Relaxed structures: Pnma SrHfO3(010) on Fm-3m MgO(100)

1 cell of SrHfO3(010) on 4 of MgO(100), with [100] along [011]; the film is strained by +2.7% and +2.4% in the plane and −1.2% along its normal. The learned potential PET-MAD placed the film on the substrate, for up to three pairs of terminations. DFT then relaxed up to 6 Å on each side of the interface, with the rest of the substrate held and the rest of the film rigid, and the same atoms of each slab alone.

The strained slab of Pnma SrHfO3(010) alone (10 Hf, 30 O and 10 Sr atoms), relaxed in r2SCAN+rVV10:
50
Lattice="5.9181 0 0 0 5.9181 0 0 0 32" pbc="T T F"
O 2.966 0.004 6.93
O 0.006 5.913 6.887
Hf 1.48 1.419 7.125
Hf 4.447 4.496 7.125
O 0.002 2.958 7.286
O 2.961 2.959 7.296
Sr 4.454 1.516 8.883
Sr 1.49 4.397 8.888
O 1.439 1.098 9.032
O 4.458 4.819 9.032
O 3.085 2.837 10.742
O 0.128 3.081 10.773
Hf 1.453 1.489 11.065
Hf 4.413 4.427 11.064
O 2.847 5.802 11.332
O 5.807 0.114 11.359
Sr 4.295 1.463 13.052
O 1.597 1.901 13.053
O 4.513 4.009 13.053
Sr 1.339 4.457 13.053
O 5.766 0.156 14.766
O 2.797 5.761 14.787
Hf 1.48 1.483 15.065
Hf 4.439 4.441 15.064
O 0.163 3.122 15.339
O 3.117 2.804 15.361
O 1.366 1.065 17.076
Sr 4.584 1.502 17.076
Sr 1.622 4.426 17.076
O 4.364 4.873 17.076
O 3.119 2.802 18.791
O 0.164 3.123 18.81
Hf 1.481 1.482 19.087
Hf 4.439 4.441 19.087
O 5.764 0.158 19.385
O 2.798 5.762 19.363
Sr 4.294 1.467 21.068
O 1.589 1.91 21.09
O 4.525 4.015 21.09
Sr 1.335 4.46 21.067
O 5.717 0.197 22.834
O 2.757 5.727 22.834
Hf 1.524 1.505 23.147
Hf 4.48 4.422 23.147
O 3.181 2.749 23.4
O 0.221 3.176 23.393
Sr 4.699 1.331 24.911
Sr 1.739 4.598 24.913
O 1.283 1.062 25.099
O 4.245 4.868 25.099

The interface (10 Hf, 36 Mg, 66 O and 10 Sr atoms), relaxed in r2SCAN+rVV10:
122
Lattice="5.9181 0 0 0 5.9181 0 0 0 51.2" pbc="T T F"
Mg 2.956 0 6.886
Mg 5.915 0 6.886
O 1.477 1.479 6.87
O 4.436 1.479 6.87
Mg 2.956 2.959 6.886
Mg 5.915 2.959 6.886
O 1.477 4.438 6.87
O 4.436 4.438 6.87
O 2.956 -0.001 8.993
O 5.915 -0.001 8.993
Mg 1.477 1.479 8.974
Mg 4.436 1.479 8.974
O 2.956 2.958 8.993
O 5.915 2.958 8.993
Mg 1.477 4.438 8.974
Mg 4.436 4.438 8.974
Mg 2.957 0 11.069
Mg 5.916 0 11.069
O 1.478 1.479 11.086
O 4.437 1.479 11.086
Mg 2.957 2.959 11.069
Mg 5.916 2.959 11.069
O 1.478 4.438 11.086
O 4.437 4.438 11.086
O 0 0 13.169
O 2.959 0 13.169
Mg 1.48 1.48 13.169
Mg 4.439 1.48 13.169
O 0 2.959 13.169
O 2.959 2.959 13.169
Mg 1.48 4.439 13.169
Mg 4.439 4.439 13.169
Mg 0 0 15.261
Mg 2.959 0 15.261
O 1.48 1.48 15.261
O 4.439 1.48 15.261
Mg 0 2.959 15.261
Mg 2.959 2.959 15.261
O 1.48 4.439 15.261
O 4.439 4.439 15.261
O 0 0 17.353
O 2.959 0 17.353
Mg 1.48 1.48 17.353
Mg 4.439 1.48 17.353
O 0 2.959 17.353
O 2.959 2.959 17.353
Mg 1.48 4.439 17.353
Mg 4.439 4.439 17.353
Mg 5.916 0 19.439
Mg 2.957 2.96 19.439
Mg 2.961 0 19.463
O 1.479 1.478 19.457
O 4.439 1.482 19.457
Mg 0.002 2.96 19.464
O 1.48 4.441 19.452
O 4.438 4.437 19.452
O 2.952 2.969 21.531
O 5.911 5.909 21.531
Mg 1.478 1.472 21.569
Mg 4.439 1.488 21.568
O 0.006 2.969 21.561
Mg 1.479 4.448 21.559
Mg 4.437 4.432 21.557
O 2.966 5.912 21.561
Mg 2.931 2.968 23.479
Mg 5.89 5.907 23.479
O 1.476 1.454 23.71
O 4.441 1.507 23.704
O 4.432 4.414 23.809
O 1.479 4.466 23.798
Mg 3.005 0.039 24.016
Mg 0.045 2.934 24.013
O 3.095 0.36 26.121
O 0.136 2.669 26.123
Sr 0.601 0.172 26.341
Sr 3.565 2.899 26.341
O 2.04 4.27 27.89
O 4.996 4.691 27.891
Hf 3.345 0.025 28.1
Hf 0.389 3.029 28.101
O 1.637 1.344 28.381
O 4.596 1.702 28.383
O 0.423 3.419 30.147
O 3.365 5.547 30.148
Sr 0.202 0.061 30.176
Sr 3.163 2.992 30.172
O 1.653 1.365 31.877
O 4.622 1.679 31.855
Hf 3.295 0.045 32.154
Hf 0.336 3.005 32.154
O 4.937 4.645 32.429
O 1.973 4.326 32.45
Sr 0.479 0.03 34.165
O 3.22 0.477 34.165
O 0.222 2.587 34.165
Sr 3.44 3.025 34.165
O 1.976 4.324 35.88
O 4.939 4.646 35.9
Hf 3.295 0.045 36.177
Hf 0.337 3.005 36.177
O 1.654 1.366 36.452
O 4.62 1.681 36.475
Sr 0.196 0.061 38.188
Sr 3.152 2.985 38.187
O 0.453 3.423 38.188
O 3.369 5.531 38.188
O 1.653 1.365 39.922
O 4.622 1.679 39.901
Hf 3.259 0.029 40.178
Hf 0.3 3.018 40.178
O 1.976 4.322 40.489
O 4.936 4.647 40.461
O 3.29 0.409 42.21
O 0.284 2.641 42.21
Sr 0.346 0.019 42.362
Sr 3.307 3.037 42.368
O 1.807 4.481 43.959
O 4.767 4.486 43.969
Hf 3.295 0.103 44.121
Hf 0.329 2.951 44.12
O 1.807 1.526 44.301
O 4.766 1.523 44.336

The strained slab of Pnma SrHfO3(010) alone (10 Hf, 30 O and 10 Sr atoms), relaxed in r2SCAN+rVV10:
50
Lattice="5.9181 0 0 0 5.9181 0 0 0 32" pbc="T T F"
O 3.104 0.476 6.904
O 0.143 2.591 6.904
Sr 0.594 0.205 7.096
Sr 3.554 2.862 7.096
O 2.045 4.274 8.604
O 5.003 4.711 8.612
Hf 3.339 0.035 8.857
Hf 0.382 3.033 8.858
O 1.612 1.338 9.167
O 4.571 1.729 9.169
Sr 0.188 0.074 10.944
Sr 3.147 2.994 10.941
O 0.433 3.437 10.908
O 3.371 5.547 10.908
O 1.651 1.373 12.638
O 4.619 1.686 12.617
Hf 3.293 0.053 12.915
Hf 0.334 3.013 12.915
O 1.971 4.334 13.212
O 4.935 4.653 13.19
Sr 0.476 0.038 14.927
O 3.217 0.485 14.927
O 0.22 2.595 14.927
Sr 3.438 3.033 14.927
O 1.973 4.332 16.642
O 4.936 4.654 16.661
Hf 3.293 0.053 16.938
Hf 0.335 3.012 16.938
O 1.652 1.374 17.213
O 4.618 1.688 17.236
Sr 0.193 0.069 18.949
Sr 3.149 2.993 18.948
O 0.451 3.431 18.95
O 3.367 5.539 18.949
O 1.651 1.373 20.684
O 4.619 1.686 20.662
Hf 3.256 0.037 20.94
Hf 0.298 3.026 20.939
O 4.934 4.654 21.222
O 1.973 4.33 21.251
O 3.288 0.417 22.971
O 0.282 2.648 22.971
Sr 0.344 0.027 23.123
Sr 3.304 3.044 23.129
O 1.805 4.489 24.721
O 4.765 4.494 24.73
Hf 3.292 0.111 24.882
Hf 0.326 2.959 24.881
O 1.804 1.534 25.062
O 4.763 1.531 25.097
